Relaxed structures from a DFT study of these cases:
- a (001) superlattice of rutile TiO2 and GeO2; 3 and 3 cation planes in turn, stress-free
- rutile GeO2; stress-free

They can include metastable forms, forms that only their symmetry keeps from distorting, and reference structures, such as a clean host or a free molecule. Many lattices were held, and may come from another functional. Learned potentials proposed many of the starting structures, and made any amorphous part.

A crystal, started in the rutile structure (GeTiO4), relaxed in PBEsol with the lattice free:
{"group": "Amm2", "cell": {"a": 8.794, "b": 6.35, "c": 6.387}, "sites": [["Ge", "2b", 0.5, 0, 0.9936], ["Ge", "4c", 0.3376, 0, 0.4952], ["O", "2b", 0.5, 0, 0.3009], ["O", "2b", 0.5, 0, 0.6898], ["O", "4c", 0.1722, 0, 0.3064], ["O", "4c", 0.175, 0, 0.69], ["O", "4d", 0, 0.1953, 0.9961], ["O", "8f", 0.3379, 0.196, 0.9963], ["Ti", "2a", 0, 0, 0.525], ["Ti", "4c", 0.1683, 0, 0.0123]]}

A crystal, started in the rutile structure (GeTiO4), relaxed in r2SCAN+rVV10 with the lattice free:
{"group": "Amm2", "cell": {"a": 8.79, "b": 6.332, "c": 6.362}, "sites": [["Ge", "2b", 0.5, 0, 0.9952], ["Ge", "4c", 0.338, 0, 0.4962], ["O", "2b", 0.5, 0, 0.3013], ["O", "2b", 0.5, 0, 0.6913], ["O", "4c", 0.1733, 0, 0.3063], ["O", "4c", 0.1752, 0, 0.6905], ["O", "4d", 0, 0.1955, 0.9964], ["O", "8f", 0.3389, 0.197, 0.9969], ["Ti", "2a", 0, 0, 0.5204], ["Ti", "4c", 0.1693, 0, 0.0097]]}

A crystal, started in the rutile structure (GeTiO4), relaxed in LDA with the lattice free:
{"group": "Amm2", "cell": {"a": 8.739, "b": 6.292, "c": 6.322}, "sites": [["Ge", "2b", 0.5, 0, 0.9942], ["Ge", "4c", 0.3375, 0, 0.4954], ["O", "2b", 0.5, 0, 0.3004], ["O", "2b", 0.5, 0, 0.6907], ["O", "4c", 0.172, 0, 0.3065], ["O", "4c", 0.1753, 0, 0.6909], ["O", "4d", 0, 0.1956, 0.9958], ["O", "8f", 0.338, 0.1967, 0.9965], ["Ti", "2a", 0, 0, 0.524], ["Ti", "4c", 0.1683, 0, 0.0107]]}
